Relaxed surfaces of Cu2MgO4 (I41/amd)

Miller indices refer to the conventional cell with roughly a = 5.4 Å, c = 10.7 Å. A slab's termination, or an adsorbate's site, needn't be the most stable one. Unless it was free, the lattice is the bulk crystal's, which may come from another functional.

A (001) slab (16 Cu, 8 Mg and 32 O atoms), relaxed in r2SCAN+U with the first 26 atoms held:
56
Lattice="7.6591 0 0 0 7.6591 0 0 0 24.9932" pbc="T T F"
O 1.826 0.089 11.138
O 0.089 1.826 11.138
O 5.655 3.919 11.138
O 3.919 5.655 11.138
Cu 0 0 11.162
Cu 1.915 1.915 11.162
O 3.74 2.004 11.187
O 2.004 3.74 11.187
Cu 3.83 3.83 11.162
Cu 5.744 5.744 11.162
O 7.57 5.834 11.187
O 5.834 7.57 11.187
Mg 4.787 0.957 12.497
Mg 0.957 4.787 12.497
Cu 1.915 0 13.831
Cu 0 1.915 13.831
O 5.834 2.004 13.807
O 7.57 3.74 13.807
Cu 5.744 3.83 13.831
Cu 3.83 5.744 13.831
O 2.004 5.834 13.807
O 3.74 7.57 13.807
O 0.089 0.089 13.855
O 1.826 1.826 13.855
O 3.919 3.919 13.855
O 5.655 5.655 13.855
Mg 5.341 4.231 8.048
O 3.442 3.945 8.354
O 5.627 6.131 8.354
O 7.316 0.192 8.482
O 3.704 0.329 8.52
Cu 5.517 0.296 8.452
Cu 3.525 2.132 8.514
O 5.404 2.195 8.491
O 1.722 2.257 8.483
Cu 1.617 4.056 8.452
O 7.378 4.169 8.49
O 1.585 5.869 8.519
Cu 7.441 6.048 8.514
Mg 6.8 2.773 9.813
Mg 2.841 6.732 9.756
Mg 2.971 2.971 15.18
Mg 6.671 6.672 15.237
O 3.548 1.575 16.503
Cu 5.447 1.689 16.541
O 1.574 3.549 16.503
O 5.551 3.487 16.51
Cu 7.355 3.613 16.479
Cu 1.688 5.448 16.541
O 7.533 5.416 16.473
O 3.486 5.553 16.511
Cu 3.612 7.356 16.48
O 5.415 7.534 16.474
O 7.271 1.799 16.64
O 1.798 7.272 16.639
Mg 1.512 1.513 16.946

A (001) slab (8 Cu, 4 Mg and 16 O atoms), relaxed in r2SCAN+U with the first 14 atoms held:
28
Lattice="5.4158 0 0 0 5.4158 0 0 0 23.6833" pbc="T T F"
Mg 2.708 1.354 9.828
O 1.228 1.354 11.138
O 4.188 1.354 11.138
Cu 0 0 11.162
Cu 0 2.708 11.162
O 1.228 4.062 11.187
O 4.188 4.062 11.187
Mg 2.708 4.062 12.497
O 2.708 0.126 13.807
Cu 1.354 1.354 13.831
Cu 4.062 1.354 13.831
O 2.708 2.582 13.807
O 0 0.126 13.855
O 0 2.582 13.855
Mg 0.589 1.354 8.038
O 4.784 2.825 8.274
Cu 3.377 4.062 8.331
O 4.784 5.298 8.274
O 2.013 2.727 8.474
Cu 0.706 4.062 8.494
O 2.013 5.397 8.474
Mg 0 4.062 15.235
Cu 2.708 0.005 16.437
O 1.523 1.354 16.352
O 3.893 1.354 16.353
Cu 2.708 2.703 16.437
O 1.506 4.062 16.456
O 3.91 4.062 16.456

A (105) slab (24 Cu, 12 Mg and 48 O atoms), relaxed in r2SCAN+U with the first 34 atoms held:
84
Lattice="5.4158 0 0 -2.7079 14.5533 0 0 0 26.7084" pbc="T T F"
O -1.354 9.523 11.132
O 1.354 9.541 11.177
Mg 4.062 5.381 11.356
Cu 1.354 1.113 11.605
Cu 0 8.39 11.605
Cu 2.708 8.39 11.605
Mg 1.354 11.398 11.853
O 4.062 7.239 12.032
O 1.354 7.257 12.077
O -2.582 14.416 12.124
O -0.126 14.416 12.124
Cu -1.354 13.147 12.598
O 4.062 4.485 13.118
O -0.126 11.879 13.072
O 2.834 11.879 13.072
O 1.354 4.503 13.163
Mg 4.062 0.343 13.342
Cu 0 3.351 13.591
Cu 2.708 3.351 13.591
Cu -1.354 10.628 13.591
Mg 1.354 6.36 13.839
O 4.062 2.2 14.018
O 1.354 2.218 14.063
O -0.126 9.377 14.11
O 2.834 9.377 14.11
Cu -1.354 8.109 14.584
O -0.126 6.84 15.057
O 2.834 6.84 15.057
O -1.354 14.017 15.149
O 1.354 13.999 15.104
Mg 1.354 9.858 15.328
Cu 4.062 5.589 15.577
Cu 0 12.866 15.577
Cu 2.708 12.866 15.577
O 1.354 5.561 7.409
O 4.062 5.634 7.413
Cu -0.008 4.427 7.739
Cu 2.716 4.427 7.739
O 1.354 3.281 8.037
Mg -1.354 7.597 8.038
O 4.062 3.247 8.12
O -0.097 9.337 8.052
O 2.805 9.337 8.052
Cu 1.354 8.533 8.67
Mg -1.354 10.33 9.244
O -1.354 14.541 9.231
O 4.062 0.042 9.276
O 0.114 7.387 9.404
O 2.594 7.387 9.404
Cu 0.001 13.421 9.612
Cu 2.707 13.421 9.612
Mg 4.062 1.968 9.665
Cu 1.354 6.13 9.802
O -1.354 12.211 9.863
O 1.354 12.284 10.081
O 0.124 4.856 10.231
O 2.584 4.856 10.231
Cu 1.354 3.578 10.603
O 0.112 2.321 11.035
O 2.596 2.321 11.035
Mg 1.354 1.329 15.834
O -0.126 4.325 16.048
O 2.834 4.325 16.048
O 1.354 11.712 16.054
O -1.354 11.766 16.119
Cu 4.062 3.07 16.502
O -0.119 1.877 17.052
O 2.826 1.877 17.052
Mg 1.354 4.933 17.075
O 1.354 8.89 17.128
O -1.354 8.882 17.276
Cu -0.006 7.705 17.61
Cu 2.713 7.705 17.61
Cu 4.062 0.765 17.777
Mg -1.354 10.742 17.789
O 4.062 6.581 18.021
O 1.354 6.561 18.053
Cu 1.354 10.354 18.306
O 0.145 14.19 18.515
O 2.563 14.19 18.515
Cu 1.354 12.848 18.714
O -0.011 11.638 18.956
O 2.719 11.638 18.956
Mg -1.354 13.122 19.024

A (103) slab (32 Cu, 16 Mg and 64 O atoms), relaxed in r2SCAN+U with the first 42 atoms held:
112
Lattice="5.4158 0 0 0 19.4395 0 0 0 26.2141" pbc="T T F"
O 1.354 1.706 10.966
O 4.062 11.426 10.966
Mg 1.354 3.663 11.249
Mg 4.062 13.382 11.249
Cu 0 0.667 11.62
Cu 2.708 0.667 11.62
Cu 4.062 5.527 11.62
Cu 0 10.387 11.62
Cu 2.708 10.387 11.62
Cu 1.354 15.246 11.62
Mg 1.354 7.391 11.992
Mg 4.062 17.111 11.992
O 2.834 4.382 12.343
O 5.29 4.382 12.343
O 1.354 9.347 12.274
O 4.062 9.374 12.315
O 0.126 14.102 12.343
O 2.582 14.102 12.343
O 1.354 19.093 12.315
O 4.062 19.067 12.274
Cu 4.062 3.263 13.107
Cu 1.354 12.983 13.107
O 2.834 2.145 13.871
O 5.29 2.145 13.871
O 1.354 6.873 13.899
O 4.062 6.9 13.94
O 0.126 11.865 13.871
O 2.582 11.865 13.871
O 1.354 16.619 13.94
O 4.062 16.593 13.899
Mg 4.062 8.856 14.222
Mg 1.354 18.576 14.222
Cu 4.062 1 14.594
Cu 0 5.86 14.594
Cu 2.708 5.86 14.594
Cu 1.354 10.72 14.594
Cu 0 15.58 14.594
Cu 2.708 15.58 14.594
Mg 1.354 2.864 14.965
Mg 4.062 12.584 14.965
O 1.354 4.821 15.248
O 4.062 14.54 15.248
O 0.108 10.487 7.882
O 2.6 10.487 7.882
O 0.129 1.495 7.979
O 2.579 1.495 7.979
O 4.062 6.525 8.009
O 1.354 15.787 7.981
O 4.062 15.805 7.956
O 1.354 6.665 8.128
Cu 1.354 2.863 8.259
Mg 1.354 8.744 8.286
Cu 1.354 0.307 8.596
Cu 2.712 5.511 8.625
Cu 5.412 5.511 8.625
Cu 0.003 14.744 8.568
Cu 2.704 14.744 8.568
Mg 4.062 17.571 8.631
Cu 4.062 9.878 8.665
Mg 1.354 11.678 8.898
Mg 4.062 2.239 9.02
O 4.062 4.272 8.964
O 1.354 13.646 9.096
O 1.354 4.403 9.308
O 4.062 13.753 9.29
O 0.134 18.582 9.302
O 2.574 18.582 9.302
O 2.82 8.924 9.636
O 5.304 8.924 9.636
Cu 1.354 17.472 10.09
Cu 4.062 7.777 10.263
O 4.062 1.692 10.929
O 2.812 6.611 10.914
O 5.312 6.611 10.914
O 1.354 11.401 10.909
O 0.111 16.393 10.888
O 2.597 16.393 10.888
O 4.062 4.846 15.305
O 0.104 9.636 15.301
O 2.604 9.636 15.301
O 1.354 14.554 15.285
O 2.819 19.293 15.326
O 5.305 19.293 15.326
Cu 1.354 8.469 15.951
Cu 4.062 18.214 16.125
O 0.112 7.322 16.578
O 2.596 7.322 16.578
O 1.354 2.494 16.924
O 4.062 11.843 16.906
O 2.842 17.104 16.912
O 5.282 17.104 16.912
O 4.062 2.6 17.118
Mg 1.354 14.008 17.194
Mg 4.062 4.568 17.316
O 1.354 11.975 17.251
Cu 1.354 6.369 17.549
Cu 2.711 1.502 17.646
Cu 5.412 1.502 17.646
Cu 0.004 10.736 17.59
Cu 2.704 10.736 17.59
Cu 4.062 15.94 17.618
Mg 1.354 18.115 17.583
Mg 4.062 7.502 17.929
Cu 4.062 13.384 17.955
O 4.062 9.582 18.087
O 4.062 0.46 18.233
O 1.354 9.722 18.205
O 2.837 14.752 18.235
O 5.287 14.752 18.235
O 1.354 0.441 18.258
O 2.816 5.759 18.332
O 5.308 5.759 18.332
